Relaxed surfaces of ZnS (P4/nmm)

Miller indices refer to the conventional cell with roughly a = 3.9 Å, c = 5.4 Å. A slab's termination, or an adsorbate's site, needn't be the most stable one. Unless it was free, the lattice is the bulk crystal's, which may come from another functional.

A (001) slab (6 S and 6 Zn atoms), relaxed in r2SCAN+rVV10:
12
Lattice="4.0181 0 0 0 4.0181 0 0 0 26.0429" pbc="T T F"
S 2.009 0 6.954
Zn 0 0 8.249
Zn 2.009 2.009 8.249
S 0 2.009 9.529
S 2.009 0 11.741
Zn 0 0 13.021
Zn 2.009 2.009 13.021
S 0 2.009 14.302
S 2.009 0 16.513
Zn 0 0 17.794
Zn 2.009 2.009 17.794
S 0 2.009 19.088

A (001) slab (10 S and 10 Zn atoms), relaxed in r2SCAN+rVV10 with the first 6 atoms held:
20
Lattice="4.0181 0 0 0 4.0181 0 0 0 35.5826" pbc="T T F"
S 0 2.009 14.303
S 2.009 0 16.51
Zn 0 0 17.791
Zn 2.009 2.009 17.791
S 0 2.009 19.073
S 2.009 0 21.279
S 2.009 0 6.954
Zn 0 0 8.249
Zn 2.009 2.009 8.249
S 0 2.009 9.529
S 2.009 0 11.741
Zn 0 0 13.021
Zn 2.009 2.009 13.021
Zn 0 0 22.561
Zn 2.009 2.009 22.561
S 0 2.009 23.842
S 2.009 0 26.053
Zn 0 0 27.334
Zn 2.009 2.009 27.334
S 0 2.009 28.628
